Relaxed structures: P42/nmc ZrO2(001) on P3121 Te(10-10)

8 cells of ZrO2(001) on 4 of Te(10-10), with [010] along [1-21-3]; the film is strained by +4.0% and −1.1% in the plane and −0.2% along its normal. The learned potential PET-MAD placed the film on the substrate, for up to three pairs of terminations. DFT then relaxed up to 6 Å on each side of the interface, with the rest of the substrate held and the rest of the film rigid, and the same atoms of each slab alone.

The interface (112 O, 72 Te and 56 Zr atoms), relaxed in r2SCAN+rVV10:
240
Lattice="4.4666 5.9503 0 -13.3997 5.9503 0 0 0 56" pbc="T T F"
Te -10.651 5.838 7.359
Te -6.185 5.838 7.359
Te -1.718 5.838 7.359
Te 2.749 5.838 7.359
Te -3.398 1.902 8.271
Te 1.069 1.902 8.271
Te -7.864 7.852 8.271
Te -3.398 7.852 8.271
Te -6.116 3.876 9.383
Te -1.65 3.876 9.383
Te 2.817 3.876 9.383
Te -6.116 9.826 9.383
Te -12.827 5.936 11.279
Te -8.361 5.936 11.279
Te -3.894 5.936 11.279
Te 0.573 5.936 11.279
Te -1.185 1.983 12.292
Te -10.118 7.934 12.292
Te -5.651 7.934 12.292
Te -1.185 7.934 12.292
Te -8.341 3.967 13.319
Te -3.874 3.967 13.319
Te 0.592 3.967 13.319
Te -8.341 9.917 13.319
Te -10.574 5.95 15.134
Te -6.107 5.95 15.134
Te -1.641 5.95 15.134
Te 2.826 5.95 15.134
Te -3.418 1.983 16.161
Te 1.048 1.983 16.161
Te -7.885 7.934 16.161
Te -3.418 7.934 16.161
Te -6.107 3.967 17.187
Te -1.641 3.967 17.187
Te 2.826 3.967 17.187
Te -6.107 9.917 17.187
Te -12.807 5.95 19.003
Te -8.341 5.95 19.003
Te -3.874 5.95 19.003
Te 0.592 5.95 19.003
Te -1.185 1.983 20.029
Te -10.118 7.934 20.029
Te -5.651 7.934 20.029
Te -1.185 7.934 20.029
Te -8.341 3.967 21.055
Te -3.874 3.967 21.055
Te 0.592 3.967 21.055
Te -8.341 9.917 21.055
Te -10.574 5.95 22.871
Te -6.107 5.95 22.871
Te -1.641 5.95 22.871
Te 2.826 5.95 22.871
Te -3.418 1.983 23.897
Te 1.048 1.983 23.897
Te -7.885 7.934 23.897
Te -3.418 7.934 23.897
Te -6.11 3.995 24.902
Te -1.66 3.987 24.897
Te 2.812 3.975 24.897
Te -6.104 9.933 24.899
Te 0.459 5.98 26.737
Te -12.918 5.901 26.807
Te -8.382 6.011 26.836
Te -3.92 6.09 26.76
Te -1.43 1.903 27.676
Te -10.364 7.882 27.765
Te -1.285 7.996 27.828
Te -5.759 8.001 27.878
Te 0.415 3.879 28.576
Te -3.804 4.04 28.625
Te -8.548 9.837 28.732
Te -8.324 4.011 28.764
O -0.312 0.705 31.031
O -5.998 5.102 31.048
O -0.911 5.903 31.044
O -8.694 7.381 31.02
O -3.706 8.052 31.036
O -3.167 2.769 31.077
O 1.93 3.646 31.091
O -6.502 10.338 31.061
Zr -1.722 1.75 32.022
Zr -4.556 4.013 31.965
Zr 0.47 4.761 31.983
Zr -12.366 5.502 31.997
Zr -7.341 6.25 31.998
Zr -2.299 6.982 32.006
Zr -10.093 8.468 32.013
Zr -5.091 9.227 31.984
O -3.413 5.468 32.847
O -5.65 2.536 32.87
O -0.624 3.276 32.868
O -8.446 4.751 32.882
O 1.621 6.203 32.882
O -11.219 6.969 32.87
O -6.197 7.729 32.862
O -8.994 9.963 32.899
O -0.335 0.678 33.64
O -5.907 5.136 33.637
O -0.893 5.885 33.637
O -8.703 7.37 33.637
O -3.674 8.108 33.638
O -6.463 10.332 33.647
O -3.112 2.89 33.652
O 1.912 3.628 33.662
Zr 0.767 2.139 34.566
Zr -7.051 3.629 34.556
Zr -2.032 4.366 34.555
Zr 2.988 5.106 34.561
Zr -9.846 5.853 34.557
Zr -4.825 6.606 34.554
Zr 0.205 7.347 34.561
Zr -7.611 8.841 34.563
O -5.465 2.761 35.539
O -0.441 3.507 35.537
O -8.255 4.997 35.539
O -3.234 5.741 35.528
O 1.79 6.48 35.543
O -11.049 7.219 35.542
O -6.025 7.966 35.539
O -8.816 10.203 35.547
O -0.15 0.923 36.234
O -2.94 3.157 36.236
O 2.082 3.895 36.236
O -5.734 5.382 36.231
O -0.711 6.127 36.233
O -8.525 7.617 36.232
O -3.5 8.361 36.232
O -6.293 10.586 36.231
Zr -1.745 1.778 37.22
Zr -4.537 4.01 37.22
Zr 0.488 4.753 37.22
Zr -12.354 5.497 37.22
Zr -7.329 6.241 37.22
Zr -2.304 6.985 37.22
Zr -10.12 8.472 37.22
Zr -5.095 9.216 37.22
O -5.65 2.52 38.217
O -0.626 3.264 38.217
O -8.442 4.751 38.217
O -3.417 5.495 38.217
O 1.608 6.239 38.217
O -11.234 6.983 38.217
O -6.209 7.727 38.217
O -9 9.958 38.217
O -0.346 0.661 38.784
O -3.138 2.892 38.784
O 1.887 3.636 38.784
O -5.93 5.123 38.784
O -0.905 5.867 38.784
O -8.721 7.355 38.784
O -3.696 8.098 38.784
O -6.488 10.33 38.784
Zr 0.768 2.148 39.782
Zr -7.049 3.635 39.782
Zr -2.024 4.379 39.782
Zr 3.001 5.123 39.782
Zr -9.841 5.867 39.782
Zr -4.816 6.61 39.782
Zr 0.209 7.354 39.782
Zr -7.607 8.842 39.782
O -5.651 2.522 40.826
O -0.626 3.266 40.826
O -8.443 4.754 40.826
O -3.418 5.498 40.826
O 1.607 6.241 40.826
O -11.234 6.985 40.826
O -6.209 7.729 40.826
O -9.001 9.96 40.826
O -0.348 0.662 41.366
O -3.14 2.894 41.366
O 1.885 3.637 41.366
O -5.931 5.125 41.366
O -0.906 5.869 41.366
O -8.723 7.356 41.366
O -3.698 8.1 41.366
O -6.49 10.332 41.366
Zr -1.745 1.778 42.41
Zr -4.537 4.01 42.41
Zr 0.488 4.753 42.41
Zr -12.354 5.497 42.41
Zr -7.329 6.241 42.41
Zr -2.304 6.985 42.41
Zr -10.12 8.472 42.41
Zr -5.095 9.216 42.41
O -5.636 2.51 43.366
O -0.611 3.254 43.366
O -8.428 4.742 43.366
O -3.403 5.486 43.366
O 1.622 6.229 43.366
O -11.22 6.973 43.366
O -6.195 7.717 43.366
O -8.986 9.948 43.366
O -0.319 0.67 44.026
O -3.111 2.901 44.026
O 1.914 3.645 44.026
O -5.902 5.133 44.026
O -0.878 5.877 44.026
O -8.694 7.364 44.026
O -3.669 8.108 44.026
O -6.461 10.339 44.026
Zr 0.764 2.149 44.956
Zr -7.052 3.637 44.956
Zr -2.027 4.381 44.956
Zr 2.998 5.124 44.956
Zr -9.844 5.868 44.956
Zr -4.819 6.612 44.956
Zr 0.206 7.356 44.956
Zr -7.611 8.843 44.956
O -5.413 2.83 45.894
O -0.388 3.573 45.894
O -8.205 5.061 45.894
O -3.18 5.805 45.894
O 1.845 6.549 45.894
O -10.996 7.292 45.894
O -5.972 8.036 45.894
O -8.763 10.268 45.894
O 0.083 1.29 46.877
O -2.709 3.521 46.877
O 2.316 4.265 46.877
O -10.525 5.009 46.877
O -5.5 5.752 46.877
O -0.476 6.496 46.877
O -8.292 7.984 46.877
O -3.267 8.728 46.877
Zr -1.105 2.677 47.764
Zr -8.921 4.164 47.764
Zr -3.897 4.908 47.764
Zr 1.128 5.652 47.764
Zr -11.713 6.396 47.764
Zr -6.688 7.14 47.764
Zr -1.663 7.883 47.764
Zr -9.48 9.371 47.764
O -2.283 1.142 48.619
O -5.075 3.373 48.619
O -0.05 4.117 48.619
O -7.866 5.605 48.619
O -2.842 6.349 48.619
O -10.658 7.836 48.619
O -5.633 8.58 48.619
O -8.425 10.811 48.619

The strained slab of P42/nmc ZrO2(001) alone (112 O and 56 Zr atoms), relaxed in r2SCAN+rVV10:
168
Lattice="4.4666 5.9503 0 -13.3997 5.9503 0 0 0 30.72" pbc="T T F"
O 0.194 1.509 6.532
O -2.598 3.74 6.532
O 2.428 4.484 6.531
O -10.414 5.228 6.532
O -5.39 5.972 6.532
O -0.364 6.715 6.532
O -8.181 8.203 6.532
O -3.155 8.946 6.532
Zr -1.208 2.624 7.479
Zr -9.023 4.11 7.479
Zr -4 4.855 7.479
Zr 1.027 5.598 7.478
Zr -11.816 6.342 7.478
Zr -6.791 7.086 7.479
Zr -1.765 7.829 7.479
Zr -9.582 9.317 7.479
O -2.319 1.129 8.343
O -5.11 3.361 8.344
O -0.085 4.105 8.344
O -7.902 5.592 8.344
O -2.877 6.336 8.344
O -10.694 7.823 8.344
O -5.669 8.567 8.343
O -8.46 10.798 8.343
O 0.189 1.475 9.147
O -2.602 3.706 9.147
O 2.422 4.45 9.147
O -10.419 5.194 9.147
O -5.394 5.938 9.147
O -0.37 6.683 9.147
O -8.186 8.169 9.147
O -3.162 8.913 9.148
Zr -3.683 2.236 10.031
Zr 1.342 2.98 10.03
Zr -6.475 4.468 10.03
Zr -1.45 5.212 10.03
Zr 3.575 5.955 10.03
Zr -9.267 6.699 10.031
Zr -4.242 7.443 10.031
Zr -7.033 9.674 10.03
O -5.304 3.062 10.997
O -0.279 3.806 10.997
O -8.096 5.293 10.997
O -3.071 6.037 10.997
O 1.954 6.781 10.997
O -10.888 7.524 10.997
O -5.863 8.268 10.997
O -8.654 10.5 10.997
O -0.135 0.96 11.828
O -2.926 3.192 11.828
O 2.099 3.936 11.828
O -5.718 5.423 11.828
O -0.693 6.167 11.828
O -8.509 7.655 11.828
O -3.484 8.398 11.828
O -6.276 10.63 11.828
Zr -1.764 1.774 12.807
Zr -4.555 4.006 12.807
Zr 0.47 4.749 12.807
Zr -12.372 5.493 12.807
Zr -7.347 6.237 12.807
Zr -2.322 6.981 12.807
Zr -10.139 8.468 12.807
Zr -5.114 9.212 12.807
O -0.644 3.26 13.805
O -8.46 4.747 13.805
O -3.436 5.491 13.805
O 1.589 6.235 13.805
O -11.252 6.979 13.805
O -6.227 7.722 13.805
O -1.202 8.466 13.805
O -9.019 9.954 13.805
O -0.365 0.656 14.371
O -3.156 2.888 14.371
O 1.869 3.632 14.371
O -5.948 5.119 14.371
O -0.923 5.863 14.371
O -8.74 7.351 14.371
O -3.715 8.094 14.371
O -6.506 10.326 14.371
Zr 0.749 2.144 15.37
Zr -7.067 3.631 15.37
Zr -2.042 4.375 15.37
Zr 2.982 5.119 15.37
Zr -9.859 5.862 15.37
Zr -4.834 6.606 15.37
Zr 0.191 7.35 15.37
Zr -7.626 8.838 15.37
O -5.669 2.518 16.414
O -0.644 3.262 16.414
O -8.461 4.75 16.414
O -3.436 5.494 16.414
O 1.589 6.237 16.414
O -11.253 6.981 16.414
O -6.228 7.725 16.414
O -9.019 9.956 16.414
O -0.366 0.658 16.953
O -3.158 2.89 16.953
O 1.867 3.633 16.953
O -5.95 5.121 16.953
O -0.925 5.865 16.953
O -8.741 7.352 16.953
O -3.716 8.096 16.953
O -6.508 10.327 16.953
Zr -1.764 1.774 17.998
Zr -4.555 4.006 17.998
Zr 0.47 4.749 17.998
Zr -12.372 5.493 17.998
Zr -7.347 6.237 17.998
Zr -2.322 6.981 17.998
Zr -10.139 8.468 17.998
Zr -5.114 9.212 17.998
O -0.63 3.25 18.954
O -8.446 4.738 18.954
O -3.421 5.482 18.954
O 1.604 6.225 18.954
O -11.238 6.969 18.954
O -6.213 7.713 18.954
O -1.188 8.457 18.954
O -9.005 9.944 18.954
O -0.338 0.666 19.613
O -3.129 2.897 19.613
O 1.896 3.641 19.613
O -5.921 5.129 19.613
O -0.896 5.872 19.613
O -8.712 7.36 19.613
O -3.687 8.104 19.613
O -6.479 10.335 19.613
Zr 0.746 2.145 20.544
Zr -7.071 3.633 20.544
Zr -2.046 4.377 20.544
Zr 2.979 5.12 20.544
Zr -9.862 5.864 20.544
Zr -4.837 6.608 20.544
Zr 0.188 7.352 20.544
Zr -7.629 8.839 20.544
O -5.432 2.825 21.482
O -0.407 3.569 21.482
O -8.223 5.057 21.482
O -3.198 5.801 21.482
O 1.827 6.544 21.482
O -11.015 7.288 21.482
O -5.99 8.032 21.482
O -8.781 10.263 21.482
O 0.064 1.286 22.465
O -2.727 3.517 22.465
O 2.298 4.261 22.465
O -10.544 5.005 22.465
O -5.519 5.748 22.465
O -0.494 6.492 22.465
O -8.31 7.98 22.465
O -3.286 8.724 22.465
Zr -1.123 2.673 23.352
Zr -8.94 4.16 23.352
Zr -3.915 4.904 23.352
Zr 1.11 5.648 23.352
Zr -11.731 6.392 23.352
Zr -6.706 7.135 23.352
Zr -1.682 7.879 23.352
Zr -9.498 9.367 23.352
O -2.301 1.138 24.206
O -5.093 3.369 24.206
O -0.068 4.113 24.206
O -7.885 5.601 24.206
O -2.86 6.344 24.206
O -10.676 7.832 24.206
O -5.651 8.576 24.206
O -8.443 10.807 24.206
